Relaxed structures from a DFT study of AlH3 adsorbed on Al-terminated Al3Ta(110)

They can include metastable forms and reference structures, such as a clean host or a free molecule. Learned potentials proposed many of the starting structures, and made any amorphous part.

A slab (Al67H3Ta18), relaxed in rev-vdW-DF2 with the first 48 atoms held:
88
Lattice="10.8783 0 0 -2.7196 12.8247 0 0 0 25" pbc="T T F"
Al 1.36 2.138 6
Al 4.079 2.138 6
Al 6.799 2.138 6
Al 9.518 2.138 6
Al -1.36 6.412 6
Al 1.36 6.412 6
Al 4.079 6.412 6
Al 6.799 6.412 6
Al -1.36 10.687 6
Al 1.36 10.687 6
Al 4.079 10.687 6
Al 6.799 10.687 6
Al 0 0 7.36
Ta 2.72 0 7.36
Al 5.439 0 7.36
Ta 8.159 0 7.36
Ta 0 4.275 7.36
Al 2.72 4.275 7.36
Ta 5.439 4.275 7.36
Al 8.159 4.275 7.36
Al 0 8.55 7.36
Ta 2.72 8.55 7.36
Al 5.439 8.55 7.36
Ta 8.159 8.55 7.36
Al 1.36 2.138 8.72
Al 4.079 2.138 8.72
Al 6.799 2.138 8.72
Al 9.518 2.138 8.72
Al -1.36 6.412 8.72
Al 1.36 6.412 8.72
Al 4.079 6.412 8.72
Al 6.799 6.412 8.72
Al -1.36 10.687 8.72
Al 1.36 10.687 8.72
Al 4.079 10.687 8.72
Al 6.799 10.687 8.72
Ta 0 0 10.079
Al 2.72 0 10.079
Ta 5.439 0 10.079
Al 8.159 0 10.079
Al 0 4.275 10.079
Ta 2.72 4.275 10.079
Al 5.439 4.275 10.079
Ta 8.159 4.275 10.079
Ta 0 8.55 10.079
Al 2.72 8.55 10.079
Ta 5.439 8.55 10.079
Al 8.159 8.55 10.079
Al 1.359 2.144 11.423
Al 4.077 2.133 11.401
Al 6.8 2.132 11.399
Al 9.52 2.144 11.424
Al 1.361 6.41 11.402
Al 4.08 6.414 11.415
Al 6.8 6.414 11.416
Al 9.517 6.41 11.402
Al -1.36 10.688 11.416
Al 1.362 10.682 11.411
Al 4.078 10.681 11.411
Al 6.799 10.687 11.414
Ta 2.73 0.002 12.778
Ta 8.148 -0.001 12.779
Ta 0 4.271 12.811
Ta 5.441 4.277 12.778
Ta 2.721 8.549 12.79
Ta 8.159 8.555 12.795
Al 0.001 0.029 13.031
Al 2.727 4.253 12.989
Al 8.152 4.253 12.988
Al 5.439 8.55 13.011
Al 0.001 8.558 13.02
Al 2.719 12.808 12.99
Al 4.112 2.122 14.025
Al 6.768 2.12 14.023
Al 1.374 6.416 14.022
Al 9.508 6.416 14.022
Al 1.357 10.693 14.05
Al 4.081 10.692 14.048
Al 1.441 2.096 14.133
Al 9.439 2.093 14.132
Al 4.082 6.408 14.053
Al 6.796 6.409 14.054
Al -1.357 10.697 14.055
Al 6.799 10.695 14.052
Al -0.002 3.778 15.56
H 1.212 2.491 15.814
H 9.664 2.49 15.813
H -0.002 4.574 16.938

A slab (Al67H3Ta18), relaxed in rev-vdW-DF2 with the first 48 atoms held:
88
Lattice="10.8783 0 0 -2.7196 12.8247 0 0 0 25" pbc="T T F"
Al 1.36 2.138 6
Al 4.079 2.138 6
Al 6.799 2.138 6
Al 9.518 2.138 6
Al -1.36 6.412 6
Al 1.36 6.412 6
Al 4.079 6.412 6
Al 6.799 6.412 6
Al -1.36 10.687 6
Al 1.36 10.687 6
Al 4.079 10.687 6
Al 6.799 10.687 6
Al 0 0 7.36
Ta 2.72 0 7.36
Al 5.439 0 7.36
Ta 8.159 0 7.36
Ta 0 4.275 7.36
Al 2.72 4.275 7.36
Ta 5.439 4.275 7.36
Al 8.159 4.275 7.36
Al 0 8.55 7.36
Ta 2.72 8.55 7.36
Al 5.439 8.55 7.36
Ta 8.159 8.55 7.36
Al 1.36 2.138 8.72
Al 4.079 2.138 8.72
Al 6.799 2.138 8.72
Al 9.518 2.138 8.72
Al -1.36 6.412 8.72
Al 1.36 6.412 8.72
Al 4.079 6.412 8.72
Al 6.799 6.412 8.72
Al -1.36 10.687 8.72
Al 1.36 10.687 8.72
Al 4.079 10.687 8.72
Al 6.799 10.687 8.72
Ta 0 0 10.079
Al 2.72 0 10.079
Ta 5.439 0 10.079
Al 8.159 0 10.079
Al 0 4.275 10.079
Ta 2.72 4.275 10.079
Al 5.439 4.275 10.079
Ta 8.159 4.275 10.079
Ta 0 8.55 10.079
Al 2.72 8.55 10.079
Ta 5.439 8.55 10.079
Al 8.159 8.55 10.079
Al 1.358 2.14 11.396
Al 4.08 2.135 11.411
Al 6.802 2.132 11.401
Al 9.519 2.14 11.441
Al -1.36 6.41 11.438
Al 1.358 6.41 11.396
Al 4.082 6.415 11.409
Al 6.803 6.418 11.402
Al -1.363 10.682 11.418
Al 1.358 10.684 11.413
Al 4.077 10.69 11.415
Al 6.796 10.693 11.418
Ta 8.146 0.014 12.8
Ta 0.024 4.275 12.757
Ta 5.444 4.276 12.777
Ta 8.147 8.538 12.801
Ta 2.717 8.554 12.79
Ta -0.003 12.819 12.79
Al 2.739 4.274 12.968
Al 8.174 4.275 12.955
Al -0.007 8.529 13.049
Al 5.43 8.559 13.002
Al 2.709 12.82 13
Al 10.872 0.016 13.052
Al 1.379 2.147 14.008
Al 6.771 2.133 14.025
Al 1.381 6.402 14.007
Al 4.074 6.409 14.05
Al 6.769 6.416 14.025
Al 4.074 2.142 14.052
Al -1.367 10.68 14.059
Al 1.356 10.684 14.051
Al 4.085 10.701 14.053
Al 6.801 10.684 14.06
Al 9.488 2.152 14.184
Al 9.488 6.394 14.182
Al -0.356 4.274 15.504
H 9.458 2.866 15.815
H 9.459 5.683 15.815
H 0.623 4.276 16.765
